Relaxed structures: I4/mmm TiAl3(001) on Cmc21 ZrGeTe4(010)

3 cells of TiAl3(001) on 1 of ZrGeTe4(010), with [100] along [100]; the film is strained by +4.7% and −3.1% in the plane and +0.3% along its normal. The learned potential PET-MAD placed the film on the substrate, for up to three pairs of terminations. DFT then relaxed up to 6 Å on each side of the interface, with the rest of the substrate held and the rest of the film rigid, and the same atoms of each slab alone.

The interface (27 Al, 6 Ge, 24 Te, 9 Ti and 6 Zr atoms), relaxed in r2SCAN+rVV10:
72
Lattice="3.9951 0 0 0 11.0912 0 0 0 50.4" pbc="T T F"
Te 0.006 10.726 7.389
Te 0.002 2.08 8.627
Te 1.993 8.044 8.984
Zr 1.999 0.023 9.51
Te 1.996 4.697 10.629
Ge 3.994 7.691 10.745
Ge 1.997 2.131 11.429
Te 0.003 10.258 11.547
Zr 0 5.552 12.654
Te 0 2.52 13.173
Te 1.998 7.613 13.505
Te 1.998 5.219 14.838
Te 1.998 10.764 15.431
Te 1.998 2.068 16.764
Te 0 8.065 17.096
Zr 0 0.006 17.615
Te 0 4.695 18.748
Ge 1.998 7.665 18.847
Ge 0 2.119 19.55
Te 1.998 10.241 19.648
Zr 1.998 5.552 20.782
Te 1.998 2.52 21.3
Te 0 7.613 21.633
Te 0 5.219 22.966
Te 0 10.764 23.559
Te 0 2.068 24.892
Te 1.998 8.065 25.224
Zr 1.998 0.026 25.702
Ge 0 7.643 26.958
Te 1.999 4.665 27.277
Te 0 10.206 27.641
Ge 1.998 1.946 27.929
Zr 0.001 6.007 29.275
Te 0.001 1.464 29.86
Te 1.999 8.161 30.103
Te 1.999 4.388 30.548
Ti 0.002 8.136 32.279
Ti 0.002 0.79 32.409
Al 2 10.067 32.425
Ti 0.002 4.527 32.492
Al 1.999 6.363 32.571
Al 2 2.563 32.712
Al 0.002 10.008 34.533
Al 2 0.728 34.622
Al 0.002 2.633 34.611
Al 2 4.515 34.619
Al 0.002 6.369 34.589
Al 2 8.211 34.564
Al 0.002 0.771 36.728
Ti 2 2.633 36.698
Al 0.002 4.498 36.71
Ti 2 6.355 36.69
Al 0.002 8.195 36.705
Ti 2 10.02 36.697
Al 1.999 0.792 38.806
Al 0.002 2.637 38.837
Al 1.999 4.489 38.806
Al 0.002 6.334 38.837
Al 1.999 8.186 38.806
Al 0.002 10.031 38.837
Al 2 2.638 40.905
Al 2 6.335 40.905
Al 2 10.032 40.905
Ti 0.004 0.788 40.974
Ti 0.004 4.485 40.974
Ti 0.004 8.182 40.974
Al 1.999 0.792 43.015
Al 0.005 2.638 43.015
Al 1.999 4.489 43.015
Al 0.005 6.335 43.015
Al 1.999 8.186 43.015
Al 0.005 10.032 43.015

The strained slab of I4/mmm TiAl3(001) alone (27 Al and 9 Ti atoms), relaxed in r2SCAN+rVV10:
36
Lattice="3.9951 0 0 0 11.0912 0 0 0 24" pbc="T T F"
Al 1.999 2.634 6.685
Al 1.999 6.331 6.685
Al 1.999 10.028 6.685
Ti 0.002 0.785 6.756
Ti 0.002 4.483 6.756
Ti 0.002 8.179 6.756
Al 0.002 2.634 8.844
Al 0.002 6.331 8.844
Al 0.002 10.028 8.844
Al 1.999 0.785 8.858
Al 1.999 4.482 8.858
Al 1.999 8.179 8.859
Al 0.001 0.785 10.976
Ti 1.999 2.634 11.013
Al 0.001 4.482 10.976
Ti 1.999 6.331 11.013
Al 0.001 8.18 10.976
Ti 1.999 10.028 11.013
Al 1.999 0.787 13.112
Al 0.001 2.633 13.143
Al 1.999 4.484 13.112
Al 0.001 6.33 13.143
Al 1.999 8.181 13.112
Al 0.001 10.027 13.143
Al 1.999 2.633 15.212
Al 1.999 6.33 15.212
Al 1.999 10.027 15.212
Ti 0.003 0.784 15.281
Ti 0.003 4.481 15.281
Ti 0.003 8.178 15.281
Al 1.998 0.787 17.322
Al 0.004 2.634 17.322
Al 1.998 4.484 17.322
Al 0.004 6.331 17.322
Al 1.998 8.181 17.322
Al 0.004 10.028 17.322

The interface (27 Al, 6 Ge, 24 Te, 9 Ti and 6 Zr atoms), relaxed in r2SCAN+rVV10:
72
Lattice="3.9951 0 0 0 11.0912 0 0 0 50.4" pbc="T T F"
Te 0.006 10.726 7.186
Te 0.002 2.08 8.424
Te 1.993 8.044 8.78
Zr 1.999 0.023 9.306
Te 1.996 4.697 10.426
Ge 3.994 7.691 10.542
Ge 1.997 2.131 11.225
Te 0.003 10.258 11.344
Zr 0 5.552 12.451
Te 0 2.52 12.969
Te 1.998 7.613 13.302
Te 1.998 5.219 14.635
Te 1.998 10.764 15.228
Te 1.998 2.068 16.561
Te 0 8.065 16.893
Zr 0 0.006 17.412
Te 0 4.695 18.545
Ge 1.998 7.665 18.644
Ge 0 2.119 19.346
Te 1.998 10.241 19.445
Zr 1.998 5.552 20.579
Te 1.998 2.52 21.097
Te 0 7.613 21.429
Te 0 5.219 22.763
Te 0 10.764 23.355
Te 0 2.068 24.689
Te 1.998 8.065 25.021
Zr 1.998 11.076 25.511
Te 2.002 4.72 26.719
Ge 0.001 7.688 26.806
Ge 2.002 2.09 27.36
Te 0.001 10.257 27.549
Zr 0.006 5.54 28.764
Te 0.006 2.377 29.122
Te 2 7.639 29.625
Te 2.007 4.505 30.78
Al 2.017 6.981 32.484
Al 0.022 1.139 32.722
Al 0.021 8.807 32.679
Al 2.02 10.537 32.677
Al 2.02 2.829 32.786
Al 0.02 4.944 32.771
Ti 0.021 6.849 34.541
Ti 0.022 3.071 34.65
Al 2.019 4.967 34.739
Al 2.02 8.681 34.758
Ti 0.022 10.494 34.774
Al 2.02 1.191 34.895
Al 0.022 1.255 36.847
Al 2.02 3.123 36.841
Al 0.022 4.964 36.788
Al 2.02 6.803 36.818
Al 0.023 8.629 36.816
Al 2.02 10.465 36.869
Ti 2.02 1.253 38.936
Ti 2.02 4.95 38.936
Ti 2.02 8.648 38.936
Al 0.021 3.102 38.999
Al 0.021 6.799 38.999
Al 0.021 10.496 38.999
Al 0.021 1.251 41.149
Al 2.019 3.102 41.127
Al 0.021 4.948 41.149
Al 2.019 6.799 41.127
Al 0.021 8.645 41.149
Al 2.019 10.496 41.127
Ti 0.02 3.096 43.184
Ti 0.02 6.793 43.184
Ti 0.02 10.49 43.184
Al 2.018 1.249 43.288
Al 2.018 4.946 43.288
Al 2.018 8.643 43.288

The strained slab of I4/mmm TiAl3(001) alone (27 Al and 9 Ti atoms), relaxed in r2SCAN+rVV10:
36
Lattice="3.9951 0 0 0 11.0912 0 0 0 24" pbc="T T F"
Al 0.03 1.205 6.706
Al 2.027 3.054 6.702
Al 0.03 4.902 6.706
Al 2.027 6.751 6.702
Al 0.03 8.599 6.706
Al 2.027 10.448 6.702
Ti 0.029 3.054 8.699
Ti 0.029 6.751 8.699
Ti 0.029 10.448 8.699
Al 2.027 1.205 8.809
Al 2.027 4.902 8.81
Al 2.027 8.6 8.809
Al 0.029 1.205 10.849
Al 0.029 4.902 10.849
Al 0.029 8.599 10.849
Al 2.026 3.054 10.877
Al 2.026 6.751 10.877
Al 2.026 10.448 10.876
Ti 2.026 1.206 12.97
Al 0.027 3.054 13.034
Ti 2.026 4.903 12.97
Al 0.027 6.751 13.034
Ti 2.026 8.6 12.97
Al 0.027 10.448 13.034
Al 0.027 1.203 15.183
Al 2.025 3.054 15.162
Al 0.027 4.9 15.183
Al 2.025 6.751 15.162
Al 0.027 8.597 15.183
Al 2.025 10.448 15.162
Ti 0.025 3.048 17.219
Ti 0.025 6.745 17.219
Ti 0.025 10.442 17.219
Al 2.023 1.201 17.323
Al 2.023 4.898 17.323
Al 2.023 8.595 17.323
